Relaxed structures: P21/m V2O5(001) on P63/mmc InSe(0001)

2 cells of V2O5(001) on 3 of InSe(0001), with [1-10] along [1-100]; the film is strained by −1.8% and −3.4% in the plane and +4.2% along its normal. The learned potential PET-MAD placed the film on the substrate, for up to three pairs of terminations. DFT then relaxed up to 6 Å on each side of the interface, with the rest of the substrate held and the rest of the film rigid, and the same atoms of each slab alone.

The strained slab of P21/m V2O5(001) alone (60 O and 24 V atoms), relaxed in r2SCAN+rVV10:
84
Lattice="0 6.9726 0 -6.0385 -3.4863 0 0 0 35.84" pbc="T T F"
O -3.483 4.862 7.057
O -0.464 6.605 7.057
O -5.351 1.138 8.461
O -2.332 2.881 8.461
V -3.267 4.491 8.553
V -0.247 6.234 8.554
O -4.772 3.615 9.182
O -1.754 5.359 9.182
O -4.151 -0.943 9.423
O -1.132 0.8 9.423
V -4.917 0.393 9.938
V -1.898 2.136 9.938
O -3.554 1.518 10.442
O -0.534 3.262 10.442
O -5.938 2.15 10.835
O -2.919 3.894 10.835
V -4.581 3.285 11.34
V -1.562 5.028 11.34
O -5.345 -2.36 11.881
O -2.325 -0.616 11.881
O -4.713 0.059 12.117
O -1.694 1.802 12.117
V -3.184 0.937 12.743
V -0.165 2.68 12.743
O -4.14 2.523 12.801
O -1.12 4.266 12.801
O -6.01 -1.089 14.27
O -2.99 0.654 14.27
O -3.427 4.734 14.27
O -0.408 6.477 14.27
O -5.338 1.169 15.755
O -2.319 2.912 15.755
V -3.254 4.488 15.816
V -0.235 6.231 15.816
O -4.757 3.647 16.457
O -1.738 5.39 16.457
O -4.114 -0.878 16.598
O -1.095 0.865 16.598
V -4.9 0.383 17.221
V -1.881 2.126 17.221
O -3.519 1.485 17.73
O -0.5 3.228 17.73
O -5.928 2.184 18.095
O -2.908 3.928 18.095
V -4.549 3.291 18.606
V -1.529 5.034 18.606
O -5.335 -2.424 19.231
O -2.316 -0.681 19.231
O -4.692 0.024 19.37
O -1.673 1.768 19.37
V -3.179 0.928 20.011
V -0.16 2.671 20.011
O -4.112 2.506 20.072
O -1.093 4.249 20.072
O -6.028 -1.058 21.558
O -3.008 0.685 21.558
O -3.445 4.765 21.558
O -0.426 6.508 21.558
O -5.356 1.2 23.044
O -2.337 2.943 23.044
V -3.292 4.524 23.094
V -0.272 6.267 23.094
O -4.783 3.664 23.703
O -1.764 5.407 23.703
O -4.155 -0.891 23.967
O -1.136 0.852 23.967
V -4.919 0.436 24.5
V -1.9 2.179 24.5
O -3.556 1.559 25.012
O -0.537 3.303 25.012
O -5.943 2.196 25.416
O -2.924 3.939 25.416
V -4.57 3.301 25.941
V -1.551 5.044 25.941
O -5.339 -2.335 26.444
O -2.319 -0.592 26.444
O -4.717 0.088 26.692
O -1.698 1.831 26.692
V -3.19 0.95 27.315
V -0.171 2.693 27.315
O -4.142 2.566 27.41
O -1.123 4.309 27.41
O -5.997 -1.148 28.814
O -2.978 0.595 28.814
